Relaxed surfaces of PtCu6O8 (Immm)

Miller indices refer to the conventional cell with roughly a = 5.7 Å, b = 5.9 Å, c = 10.3 Å. A slab's termination, or an adsorbate's site, needn't be the most stable one. Unless it was free, the lattice is the bulk crystal's, which may come from another functional.

A (011) slab (12 Cu, 16 O and 2 Pt atoms, net moment 1.9 μB), relaxed in r2SCAN with the first 15 atoms held:
30
Lattice="5.6666 0 0 2.8333 5.9264 0 0 0 23.4495" pbc="T T F"
O 5.667 1.169 9.787
O 2.833 1.228 10.006
Cu 1.417 0.088 10.472
Cu 4.25 0.088 10.472
Cu 2.833 3.051 10.472
Pt 5.667 3.051 10.472
O 2.833 4.873 10.939
O 5.667 4.933 11.158
O 2.833 2.574 12.292
O 5.667 2.737 12.45
Cu 1.417 1.613 13.063
Cu 4.25 1.613 13.063
Cu 5.667 4.576 13.063
O 2.833 0.489 13.676
O 5.667 0.652 13.835
O 5.667 5.453 7.342
O 2.833 5.596 7.344
Cu 5.667 1.424 7.886
Cu 4.247 4.503 7.937
Cu 7.086 4.503 7.937
O 5.667 3.309 8.433
O 2.833 3.487 8.609
O 5.667 4.308 15.073
Pt 2.833 0.327 15.664
Cu 5.667 0.316 15.677
O 2.833 4.418 15.721
Cu 4.254 3.227 15.862
Cu 7.079 3.227 15.862
O 5.667 2.075 16.236
O 2.833 2.084 16.412

A (011) slab (12 Cu, 16 O and 2 Pt atoms, net moment 3.9 μB), relaxed in r2SCAN with the first 15 atoms held:
30
Lattice="5.6666 0 0 2.8333 5.9264 0 0 0 23.4495" pbc="T T F"
O 5.667 1.169 9.787
O 2.833 1.228 10.006
Cu 1.417 0.088 10.472
Cu 4.25 0.088 10.472
Cu 2.833 3.051 10.472
Pt 5.667 3.051 10.472
O 2.833 4.873 10.939
O 5.667 4.933 11.158
O 2.833 2.574 12.292
O 5.667 2.737 12.45
Cu 1.417 1.613 13.063
Cu 4.25 1.613 13.063
Cu 5.667 4.576 13.063
O 2.833 0.489 13.676
O 5.667 0.652 13.835
O 5.667 5.456 7.348
O 2.833 5.598 7.346
Cu 5.667 1.425 7.888
Cu 4.247 4.504 7.939
Cu 7.086 4.504 7.939
O 5.667 3.31 8.432
O 2.833 3.485 8.609
O 5.667 4.313 15.075
Pt 2.833 0.328 15.665
Cu 5.667 0.344 15.671
Cu 4.252 3.241 15.877
Cu 7.081 3.241 15.877
O 2.833 4.451 15.85
O 5.667 2.087 16.253
O 2.833 2.083 16.408

A (011) slab (12 Cu, 16 O and 2 Pt atoms, net moment 1.9 μB), relaxed in r2SCAN with the first 15 atoms held:
30
Lattice="5.6666 0 0 2.8333 5.9264 0 0 0 23.4495" pbc="T T F"
O 5.667 5.453 6.092
O 2.833 5.596 6.094
Cu 5.667 1.424 6.636
Cu 4.247 4.503 6.687
Cu 7.086 4.503 6.687
O 5.667 3.309 7.183
O 2.833 3.487 7.359
O 5.667 1.169 8.537
O 2.833 1.228 8.756
Cu 1.417 0.088 9.222
Cu 4.25 0.088 9.222
Cu 2.833 3.051 9.222
Pt 5.667 3.051 9.222
O 2.833 4.873 9.689
O 5.667 4.933 9.908
O 2.833 2.605 11.071
O 5.667 2.751 11.192
Cu 1.42 1.595 11.745
Cu 4.246 1.595 11.745
Cu 5.667 4.554 11.841
O 2.833 0.457 12.415
O 5.667 0.593 12.395
O 5.667 4.288 13.818
Cu 5.667 0.278 14.267
Pt 2.833 0.304 14.4
O 2.833 4.386 14.392
Cu 4.251 3.195 14.552
Cu 7.082 3.195 14.552
O 5.667 2.026 14.859
O 2.833 2.069 15.125

A (011) slab (12 Cu, 16 O and 2 Pt atoms, net moment 1.9 μB), relaxed in r2SCAN with the first 15 atoms held:
30
Lattice="5.6666 0 0 2.8333 5.9264 0 0 0 23.4495" pbc="T T F"
O 2.833 2.084 5.788
O 5.667 2.075 5.963
Cu 4.254 3.227 6.338
Cu 7.079 3.227 6.338
Pt 2.833 0.327 6.535
Cu 5.667 0.316 6.523
O 2.833 4.418 6.479
O 5.667 4.308 7.126
O 5.667 0.652 8.365
O 2.833 0.489 8.523
Cu 1.417 1.613 9.136
Cu 4.25 1.613 9.136
Cu 5.667 4.576 9.136
O 5.667 2.737 9.749
O 2.833 2.574 9.908
O 5.667 4.909 11.054
O 2.833 4.839 11.289
Cu 1.419 0.063 11.7
Cu 4.248 0.063 11.7
Cu 2.833 3.013 11.743
Pt 5.667 3.029 11.733
O 2.833 1.195 12.166
O 5.667 1.147 12.308
O 2.833 3.412 13.607
O 5.667 3.243 13.772
Cu 5.667 1.356 14.257
Cu 4.248 4.443 14.252
Cu 7.085 4.443 14.252
O 5.667 5.414 14.811
O 2.833 5.541 14.819

A (011) slab with H2O added as an adsorbate (24 Cu, 2 H, 33 O and 4 Pt atoms, net moment 3.8 μB), relaxed in r2SCAN with the first 30 atoms held:
63
Lattice="2.8333 5.9264 0 -8.4998 5.9264 0 0 0 23.4495" pbc="T T F"
O -2.833 2.084 5.788
O -5.667 8.01 5.788
O 0 2.075 5.963
O -2.833 8.002 5.963
Cu -4.254 3.227 6.338
Cu -1.412 3.227 6.338
Cu 1.412 3.227 6.338
Cu -4.245 9.154 6.338
Cu 0 0.316 6.523
O -2.833 4.418 6.479
Cu -2.833 6.242 6.523
Pt -5.667 6.254 6.535
Pt 0 6.254 6.535
O -5.667 10.344 6.479
O -5.667 4.308 7.126
O 0 4.308 7.126
O 0 0.652 8.365
O -2.833 6.578 8.365
O -5.667 6.416 8.523
O 0 6.416 8.523
Cu -1.417 1.613 9.136
Cu -5.667 4.576 9.136
Cu 0 4.576 9.136
Cu -7.083 7.539 9.136
Cu -4.25 7.539 9.136
Cu -1.417 7.539 9.136
O 0 2.737 9.749
O -2.833 8.663 9.749
O -2.833 2.574 9.908
O -5.667 8.501 9.908
O -5.705 4.92 11.05
O -0.045 4.912 11.052
O -2.866 4.837 11.307
O -5.701 10.777 11.267
Cu -2.886 3.011 11.735
Pt -0.053 3.032 11.73
Cu -7.117 5.999 11.714
Cu -4.283 5.995 11.721
Cu -1.448 5.991 11.722
Cu 1.383 5.991 11.679
Cu -5.725 8.949 11.746
Pt -2.881 8.964 11.734
O -0.026 7.124 12.149
O -5.701 7.131 12.21
O -0.048 1.152 12.322
O -2.843 7.082 12.345
O -2.961 3.376 13.596
O -5.815 9.41 13.607
O -2.987 9.215 13.735
O -0.141 3.268 13.761
Cu -1.572 4.444 14.221
Cu -0.232 1.393 14.261
Cu -4.377 4.396 14.266
Cu 1.248 4.492 14.262
Cu -3.204 7.312 14.258
Cu -4.406 10.458 14.296
O -0.187 5.448 14.794
O -2.987 5.518 14.761
H -5.324 8.183 14.763
O 2.618 5.608 14.872
O -5.747 5.357 14.965
H -5.248 6.702 15.319
O -4.782 7.622 15.372

A (011) slab with H2O added as an adsorbate (24 Cu, 2 H, 33 O and 4 Pt atoms, net moment 3.9 μB), relaxed in r2SCAN with the first 30 atoms held:
63
Lattice="2.8333 5.9264 0 -8.4998 5.9264 0 0 0 23.4495" pbc="T T F"
O -5.667 5.453 6.092
O 0 5.453 6.092
O -2.833 5.596 6.094
O -5.667 11.522 6.094
Cu 0 1.424 6.636
Cu -2.833 7.35 6.636
Cu -4.247 4.503 6.687
Cu -1.419 4.503 6.687
Cu 1.419 4.503 6.687
Cu -4.252 10.43 6.687
O 0 3.309 7.183
O -2.833 9.235 7.183
O -2.833 3.487 7.359
O -5.667 9.413 7.359
O 0 1.169 8.537
O -2.833 7.096 8.537
O -5.667 7.155 8.756
O 0 7.155 8.756
Cu -2.833 3.051 9.222
Pt 0 3.051 9.222
Cu -7.083 6.014 9.222
Cu -4.25 6.014 9.222
Cu -1.417 6.014 9.222
Cu 1.417 6.014 9.222
Cu -5.667 8.977 9.222
Pt -2.833 8.977 9.222
O -2.833 4.873 9.689
O -5.667 10.8 9.689
O -5.667 4.933 9.908
O 0 4.933 9.908
O -2.831 2.602 11.065
O -5.666 8.53 11.074
O 0.004 2.75 11.19
O -2.831 8.671 11.189
Cu -7.075 7.518 11.749
Cu -4.255 7.517 11.745
Cu -1.418 1.6 11.764
Cu -5.66 4.549 11.836
Cu 0.013 4.562 11.838
Cu -1.41 7.527 11.757
O 0.006 0.595 12.41
O -5.662 6.376 12.422
O -0.006 6.4 12.447
O -2.83 6.521 12.388
O 0.055 4.203 13.779
O -5.65 4.252 13.804
Cu -2.827 6.166 14.247
Cu 0.062 0.242 14.267
O -2.803 4.341 14.28
Pt 0.044 6.118 14.406
Pt -5.627 6.19 14.415
Cu -1.382 3.14 14.485
Cu -4.223 3.155 14.483
O -5.632 10.281 14.479
Cu 1.46 3.127 14.576
Cu -4.215 9.079 14.587
O 0.024 1.974 14.911
O -2.79 7.912 14.869
O -2.809 2.049 15.053
O -5.617 7.936 15.186
O 0.157 5.87 16.496
H 1.059 5.585 16.704
H 0.135 6.84 16.656

A (011) slab with H2O added as an adsorbate (24 Cu, 2 H, 33 O and 4 Pt atoms, net moment 3.8 μB), relaxed in r2SCAN with the first 30 atoms held:
63
Lattice="2.8333 5.9264 0 -8.4998 5.9264 0 0 0 23.4495" pbc="T T F"
O -2.833 2.084 5.788
O -5.667 8.01 5.788
O 0 2.075 5.963
O -2.833 8.002 5.963
Cu -4.254 3.227 6.338
Cu -1.412 3.227 6.338
Cu 1.412 3.227 6.338
Cu -4.245 9.154 6.338
Cu 0 0.316 6.523
O -2.833 4.418 6.479
Cu -2.833 6.242 6.523
Pt -5.667 6.254 6.535
Pt 0 6.254 6.535
O -5.667 10.344 6.479
O -5.667 4.308 7.126
O 0 4.308 7.126
O 0 0.652 8.365
O -2.833 6.578 8.365
O -5.667 6.416 8.523
O 0 6.416 8.523
Cu -1.417 1.613 9.136
Cu -5.667 4.576 9.136
Cu 0 4.576 9.136
Cu -7.083 7.539 9.136
Cu -4.25 7.539 9.136
Cu -1.417 7.539 9.136
O 0 2.737 9.749
O -2.833 8.663 9.749
O -2.833 2.574 9.908
O -5.667 8.501 9.908
O -5.683 4.921 11.048
O -0.022 4.912 11.053
O -5.675 10.785 11.245
O -2.846 4.837 11.311
Cu -2.86 3.009 11.736
Pt -0.021 3.029 11.728
Cu -7.091 6.004 11.698
Cu -4.262 5.996 11.725
Cu -1.429 5.991 11.739
Cu 1.404 5.993 11.672
Cu -5.693 8.963 11.738
Pt -2.865 8.968 11.739
O -5.68 7.137 12.201
O 0.001 7.124 12.156
O -0.02 1.147 12.308
O -2.835 7.089 12.366
O -2.905 3.375 13.593
O -5.741 9.427 13.578
O -2.953 9.222 13.745
O -0.065 3.249 13.759
Cu -1.497 4.424 14.223
Cu -0.125 1.372 14.257
Cu -4.319 4.404 14.26
Cu 1.324 4.473 14.261
Cu -3.188 7.307 14.259
Cu -4.348 10.443 14.296
O -0.114 5.405 14.836
O -2.905 5.507 14.752
O -5.799 11.513 14.882
O -5.692 5.397 14.955
H -5.143 6.656 15.411
O -4.524 7.468 15.698
H -4.146 7.185 16.539

A (011) slab (24 Cu, 32 O and 4 Pt atoms, net moment 3.8 μB), relaxed in r2SCAN with the first 30 atoms held:
60
Lattice="2.8333 5.9264 0 -8.4998 5.9264 0 0 0 23.4495" pbc="T T F"
O -2.833 2.084 5.788
O -5.667 8.01 5.788
O 0 2.075 5.963
O -2.833 8.002 5.963
Cu -4.254 3.227 6.338
Cu -1.412 3.227 6.338
Cu 1.412 3.227 6.338
Cu -4.245 9.154 6.338
Cu 0 0.316 6.523
O -2.833 4.418 6.479
Cu -2.833 6.242 6.523
Pt -5.667 6.254 6.535
Pt 0 6.254 6.535
O -5.667 10.344 6.479
O -5.667 4.308 7.126
O 0 4.308 7.126
O 0 0.652 8.365
O -2.833 6.578 8.365
O -5.667 6.416 8.523
O 0 6.416 8.523
Cu -1.417 1.613 9.136
Cu -5.667 4.576 9.136
Cu 0 4.576 9.136
Cu -7.083 7.539 9.136
Cu -4.25 7.539 9.136
Cu -1.417 7.539 9.136
O 0 2.737 9.749
O -2.833 8.663 9.749
O -2.833 2.574 9.908
O -5.667 8.501 9.908
O -5.669 4.909 11.052
O -0.002 4.91 11.053
O -2.837 4.84 11.288
O -5.67 10.767 11.288
Cu -2.839 3.014 11.742
Pt -0.005 3.029 11.733
Cu -7.084 5.99 11.7
Cu -4.255 5.99 11.699
Cu -1.417 5.991 11.699
Cu 1.411 5.991 11.699
Cu -5.672 8.94 11.743
Pt -2.837 8.956 11.732
O -5.67 7.122 12.166
O -0.003 7.123 12.166
O -0.005 1.147 12.309
O -2.837 7.074 12.309
O -2.844 3.414 13.606
O -5.677 9.34 13.606
O -0.012 3.244 13.772
O -2.842 9.172 13.771
Cu -0.01 1.356 14.256
Cu -4.258 4.446 14.252
Cu -1.429 4.443 14.252
Cu 1.408 4.443 14.252
Cu -2.838 7.284 14.256
Cu -4.262 10.37 14.251
O -5.679 5.414 14.814
O -0.012 5.412 14.815
O -2.841 5.543 14.82
O -5.676 11.467 14.819

A (011) slab with NH3 added as an adsorbate (24 Cu, 3 H, 1 N, 32 O and 4 Pt atoms, net moment 3.9 μB), relaxed in r2SCAN with the first 30 atoms held:
64
Lattice="2.8333 5.9264 0 -8.4998 5.9264 0 0 0 23.4495" pbc="T T F"
O -5.667 5.453 6.092
O 0 5.453 6.092
O -2.833 5.596 6.094
O -5.667 11.522 6.094
Cu 0 1.424 6.636
Cu -2.833 7.35 6.636
Cu -4.247 4.503 6.687
Cu -1.419 4.503 6.687
Cu 1.419 4.503 6.687
Cu -4.252 10.43 6.687
O 0 3.309 7.183
O -2.833 9.235 7.183
O -2.833 3.487 7.359
O -5.667 9.413 7.359
O 0 1.169 8.537
O -2.833 7.096 8.537
O -5.667 7.155 8.756
O 0 7.155 8.756
Cu -2.833 3.051 9.222
Pt 0 3.051 9.222
Cu -7.083 6.014 9.222
Cu -4.25 6.014 9.222
Cu -1.417 6.014 9.222
Cu 1.417 6.014 9.222
Cu -5.667 8.977 9.222
Pt -2.833 8.977 9.222
O -2.833 4.873 9.689
O -5.667 10.8 9.689
O -5.667 4.933 9.908
O 0 4.933 9.908
O -2.834 2.602 11.075
O -5.666 8.533 11.066
O 0.002 2.74 11.189
O -2.834 8.678 11.191
Cu -1.425 1.583 11.74
Cu -0.005 4.544 11.835
Cu -5.663 4.571 11.839
Cu -7.075 7.524 11.755
Cu -4.255 7.532 11.766
Cu -1.412 7.519 11.752
O 0.002 0.585 12.379
O -5.666 6.411 12.446
O -0.003 6.371 12.419
O -2.835 6.527 12.414
O -5.662 4.184 13.772
O -0.015 4.24 13.8
Cu -0.039 0.232 14.236
Cu -2.814 6.149 14.268
O -5.679 10.26 14.33
O -2.844 4.332 14.439
Pt -5.688 6.089 14.431
Pt 0.006 6.177 14.416
Cu 1.403 3.138 14.482
Cu -4.264 9.031 14.465
Cu -4.248 3.106 14.554
Cu -1.424 3.14 14.573
O 0.002 1.972 14.868
O -2.85 7.883 14.911
O -5.694 7.956 15.047
O -2.828 1.999 15.185
N -5.714 5.701 16.445
H -6.532 5.17 16.728
H -4.881 5.213 16.758
H -5.747 6.626 16.873
